Relaxed point defects in ScCoMn (P4mm)

Each is one defect in a periodic cell, named by the atoms that it adds and removes. Nearby atoms may have rearranged, and its site needn't be the most stable one. Unless it was free, the lattice is the bulk crystal's, which may come from another functional.

One Sc vacancy (Co36Mn36Sc35, net moment 2.3 μB), relaxed in r2SCAN:
107
Lattice="0 9.3772 0 9.3772 9.3772 0 0 18.7544 -19.1807" pbc="T T T"
Sc 0.005 21.862 -19.077
Sc 3.107 28.137 -19.077
Sc 3.12 21.875 -19.018
Sc 6.195 24.95 -19.029
Sc 3.084 25.009 -19.029
Sc 6.499 28.015 -18.973
Sc 6.254 31.216 -19.029
Sc 9.261 34.631 -18.973
Co 1.479 20.233 -17.657
Co 1.554 26.653 -17.653
Co 7.898 29.686 -17.653
Co 4.671 23.426 -17.566
Co 1.511 23.469 -17.615
Co 4.656 26.571 -17.611
Co 4.714 29.643 -17.615
Co 7.816 32.788 -17.611
Sc 9.312 28.067 -16.073
Sc 3.096 18.749 -15.954
Sc 6.265 25.019 -15.952
Sc 9.371 31.228 -15.954
Sc 3.111 21.866 -15.944
Sc 6.248 21.872 -15.941
Sc 3.117 25.002 -15.941
Sc 9.368 24.978 -15.912
Sc 6.223 28.123 -15.912
Co 1.532 20.287 -14.358
Co 1.536 17.188 -14.348
Co 4.682 20.3 -14.335
Co 1.545 23.437 -14.335
Co 4.682 23.437 -14.339
Co 7.805 23.437 -14.328
Co 4.682 26.56 -14.328
Co 7.8 26.555 -14.296
Co 7.81 29.668 -14.348
Mn 3.108 21.863 -13.054
Mn 9.366 28.121 -13.073
Mn 3.109 18.744 -13.049
Mn 6.245 21.864 -13.043
Mn 3.109 25 -13.043
Mn 6.237 24.992 -13.035
Mn 9.371 24.996 -13.024
Mn 6.241 28.126 -13.024
Mn 9.367 31.241 -13.049
Mn 1.556 14.051 -11.609
Mn 1.55 17.19 -11.613
Mn 4.675 17.184 -11.605
Mn 1.549 20.303 -11.619
Mn 4.673 20.311 -11.609
Mn 7.812 20.305 -11.613
Mn 4.674 23.429 -11.612
Mn 7.806 23.43 -11.605
Mn 7.808 26.563 -11.597
Sc 3.12 12.497 -9.389
Sc 3.119 15.622 -9.392
Sc 6.244 15.621 -9.397
Sc 3.12 18.751 -9.395
Sc 6.245 18.751 -9.399
Sc 9.373 18.751 -9.401
Sc 6.245 21.874 -9.392
Sc 9.373 21.875 -9.395
Sc 9.374 25 -9.399
Co 1.563 10.941 -7.911
Co 1.563 14.061 -7.912
Co 4.683 14.06 -7.91
Co 1.565 17.187 -7.915
Co 4.683 17.188 -7.916
Co 7.809 17.186 -7.922
Co 4.683 20.318 -7.912
Co 7.81 20.319 -7.915
Co 7.81 23.438 -7.916
Sc 0.002 6.248 -6.267
Sc 0.001 9.379 -6.288
Sc 3.128 9.38 -6.253
Sc 0.002 12.506 -6.253
Sc 6.246 15.624 -6.259
Sc 6.248 18.757 -6.267
Sc 3.127 12.505 -6.233
Sc 6.248 12.505 -6.241
Sc 3.127 15.626 -6.241
Co 7.817 17.195 -4.68
Co 1.564 7.823 -4.648
Co 1.56 10.938 -4.638
Co 4.692 10.939 -4.62
Co 1.561 14.069 -4.62
Co 4.686 14.064 -4.611
Co 7.823 14.07 -4.634
Co 4.692 17.201 -4.634
Co 7.823 20.319 -4.648
Mn 6.279 15.656 -3.361
Mn 9.374 15.656 -3.368
Mn 9.372 18.75 -3.442
Mn 6.278 18.751 -3.368
Mn 3.128 9.369 -3.329
Mn 3.098 12.476 -3.297
Mn 6.299 12.483 -3.315
Mn 3.105 15.677 -3.315
Mn 9.368 21.883 -3.329
Mn 1.521 4.748 -1.905
Mn 4.761 7.818 -1.891
Mn 1.467 10.845 -1.872
Mn 4.747 10.899 -1.905
Mn 4.697 14.075 -1.942
Mn 7.817 14.139 -1.891
Mn 7.879 17.257 -1.933
Mn 1.438 7.923 -1.839
Mn 7.922 10.816 -1.839
Co 0.094 9.472 -0.051

One Mn vacancy (Co36Mn35Sc36, net moment 5.3 μB), relaxed in r2SCAN:
107
Lattice="0 9.3772 0 9.3772 9.3772 0 0 18.7544 -19.1807" pbc="T T T"
Sc 0 18.754 -19.001
Sc 0 21.88 -19.001
Sc 3.126 21.88 -19.001
Sc -0.001 25.006 -19
Sc 3.127 25.006 -19
Sc 6.251 25.006 -18.992
Sc 3.126 28.132 -19.001
Sc 6.251 28.131 -19
Sc 6.251 31.258 -19
Co 1.563 20.317 -17.533
Co 1.563 23.443 -17.53
Co 4.688 23.442 -17.525
Co 1.563 26.569 -17.53
Co 4.688 26.57 -17.525
Co 7.815 26.57 -17.525
Co 4.689 29.694 -17.53
Co 7.814 29.694 -17.53
Co 7.815 32.819 -17.525
Sc 0 15.629 -15.875
Sc 0 18.754 -15.87
Sc 3.126 18.754 -15.87
Sc 0 21.88 -15.87
Sc 3.126 21.88 -15.87
Sc 6.251 21.88 -15.875
Sc 3.125 25.006 -15.875
Sc 6.251 25.006 -15.858
Sc 6.251 28.132 -15.875
Co 1.563 17.197 -14.264
Co 1.563 20.317 -14.303
Co 4.683 20.317 -14.264
Co 1.563 23.437 -14.264
Co 4.67 23.425 -14.261
Co 7.833 23.425 -14.261
Co 4.67 26.587 -14.261
Co 7.833 26.587 -14.261
Co 7.82 29.694 -14.264
Mn 0.002 15.629 -12.993
Mn 6.251 21.878 -12.993
Mn 3.124 25.006 -12.993
Mn 6.251 25.006 -12.984
Mn 6.251 28.133 -12.993
Mn 0.077 18.831 -12.928
Mn 3.049 18.831 -12.928
Mn 0.077 21.804 -12.928
Mn 3.049 21.804 -12.928
Mn 1.563 14.132 -11.565
Mn 1.563 17.125 -11.565
Mn 4.672 17.209 -11.585
Mn 4.755 20.317 -11.565
Mn 7.748 20.317 -11.565
Mn 4.672 23.426 -11.585
Mn 7.831 23.426 -11.585
Mn 7.831 26.586 -11.585
Sc 0.02 9.397 -9.477
Sc 0.02 12.483 -9.477
Sc 3.106 12.483 -9.477
Sc 3.106 18.774 -9.477
Sc 3.127 15.629 -9.439
Sc 6.251 15.629 -9.438
Sc 6.251 18.753 -9.439
Sc 6.251 21.881 -9.439
Sc 9.376 25.006 -9.439
Co 1.563 10.94 -7.957
Co 1.563 14.058 -7.993
Co 4.679 14.056 -7.989
Co 1.563 17.2 -7.993
Co 4.679 17.201 -7.989
Co 7.824 17.201 -7.989
Co 4.681 20.317 -7.993
Co 7.822 20.317 -7.993
Co 7.824 23.433 -7.989
Sc 0.001 6.251 -6.33
Sc 0 9.377 -6.337
Sc 3.126 9.377 -6.337
Sc 0 12.503 -6.337
Sc 3.126 12.503 -6.337
Sc 6.251 12.502 -6.33
Sc 3.125 15.629 -6.33
Sc 6.251 15.629 -6.331
Sc 6.251 18.755 -6.33
Co 1.563 7.813 -4.72
Co 1.563 10.94 -4.732
Co 4.69 10.94 -4.72
Co 1.563 14.067 -4.72
Co 4.689 14.067 -4.721
Co 7.813 14.067 -4.721
Co 4.689 17.191 -4.721
Co 7.813 17.191 -4.721
Co 7.813 20.317 -4.72
Mn 0 6.251 -3.431
Mn 0.001 9.379 -3.435
Mn 3.124 9.379 -3.435
Mn 0.001 12.501 -3.435
Mn 3.124 12.501 -3.435
Mn 6.251 12.503 -3.431
Mn 3.125 15.629 -3.431
Mn 6.251 15.629 -3.432
Mn 6.251 18.755 -3.431
Mn 1.563 4.688 -2.009
Mn 1.563 7.815 -2.009
Mn 4.689 7.814 -2.009
Mn 1.563 10.94 -2.012
Mn 4.688 10.94 -2.009
Mn 7.815 10.94 -2.009
Mn 4.689 14.066 -2.009
Mn 7.814 14.066 -2.009
Mn 7.814 17.191 -2.009

One Co vacancy (Co35Mn36Sc36, net moment 2.5 μB), relaxed in r2SCAN:
107
Lattice="0 9.3772 0 9.3772 9.3772 0 0 18.7544 -19.1807" pbc="T T T"
Sc 0.021 18.776 -18.898
Sc 0.021 21.858 -18.898
Sc 3.103 21.858 -18.898
Sc 3.126 25.006 -18.94
Sc 6.251 25.006 -18.928
Sc 6.251 28.13 -18.94
Sc 3.103 28.154 -18.898
Sc 6.251 31.259 -18.94
Sc 9.375 34.383 -18.94
Co 4.678 23.433 -17.473
Co 1.562 23.476 -17.478
Co 1.562 26.535 -17.478
Co 4.678 26.579 -17.473
Co 7.824 26.579 -17.473
Co 4.721 29.694 -17.478
Co 7.78 29.694 -17.478
Co 7.824 32.81 -17.473
Sc 0.017 18.772 -15.826
Sc 3.107 18.772 -15.826
Sc 0.017 21.862 -15.826
Sc 3.107 21.862 -15.826
Sc 6.251 21.881 -15.822
Sc 3.126 25.006 -15.822
Sc 6.251 25.006 -15.824
Sc 9.375 25.006 -15.822
Sc 6.251 28.13 -15.822
Co 1.562 17.2 -14.22
Co 1.562 20.317 -14.166
Co 4.679 20.317 -14.22
Co 1.562 23.434 -14.22
Co 4.679 23.434 -14.226
Co 7.822 23.434 -14.226
Co 4.679 26.577 -14.226
Co 7.822 26.577 -14.226
Co 7.822 29.694 -14.22
Mn 0 15.629 -12.931
Mn 3.13 18.75 -12.92
Mn 3.13 21.885 -12.92
Mn 6.251 21.879 -12.931
Mn 3.124 25.006 -12.931
Mn 6.251 25.006 -12.941
Mn 6.251 28.132 -12.931
Mn 9.372 28.127 -12.92
Mn 9.372 31.262 -12.92
Mn 1.562 14.068 -11.511
Mn 1.562 17.189 -11.511
Mn 4.691 17.188 -11.515
Mn 1.562 20.317 -11.494
Mn 4.69 20.317 -11.511
Mn 7.811 20.317 -11.511
Mn 4.691 23.446 -11.515
Mn 7.81 23.446 -11.515
Mn 7.81 26.565 -11.515
Sc 3.127 12.505 -9.335
Sc 3.126 15.629 -9.333
Sc 6.251 15.629 -9.33
Sc 3.127 18.753 -9.335
Sc 6.251 18.753 -9.333
Sc 9.375 18.753 -9.335
Sc 6.251 21.881 -9.333
Sc 9.375 21.882 -9.335
Sc 9.375 25.006 -9.333
Co 1.562 10.94 -7.871
Co 1.562 14.068 -7.865
Co 4.689 14.067 -7.862
Co 1.562 17.19 -7.865
Co 4.689 17.19 -7.862
Co 7.812 17.19 -7.862
Co 4.69 20.317 -7.865
Co 7.812 20.317 -7.865
Co 7.812 23.444 -7.862
Sc 3.126 9.376 -6.219
Sc 3.126 12.504 -6.219
Sc 6.251 12.504 -6.209
Sc 3.126 15.629 -6.209
Sc 6.251 15.629 -6.203
Sc 9.375 15.629 -6.209
Sc 6.251 18.753 -6.209
Sc 9.375 18.753 -6.219
Sc 9.375 21.881 -6.219
Co 1.562 7.813 -4.608
Co 1.562 10.94 -4.627
Co 4.689 10.94 -4.608
Co 1.562 14.067 -4.608
Co 4.69 14.067 -4.6
Co 7.812 14.067 -4.6
Co 4.69 17.19 -4.6
Co 7.812 17.19 -4.6
Co 7.813 20.317 -4.608
Mn 0.006 6.251 -3.308
Mn 0.003 9.381 -3.332
Mn 3.121 9.381 -3.332
Mn 0.003 12.499 -3.332
Mn 3.121 12.499 -3.332
Mn 6.251 12.496 -3.308
Mn 3.118 15.629 -3.308
Mn 6.251 15.629 -3.294
Mn 6.251 18.761 -3.308
Mn 1.562 4.662 -1.887
Mn 1.562 7.841 -1.887
Mn 4.67 7.832 -1.89
Mn 1.562 10.94 -1.939
Mn 4.661 10.94 -1.887
Mn 7.84 10.94 -1.887
Mn 4.67 14.048 -1.89
Mn 7.832 14.048 -1.89
Mn 7.832 17.21 -1.89
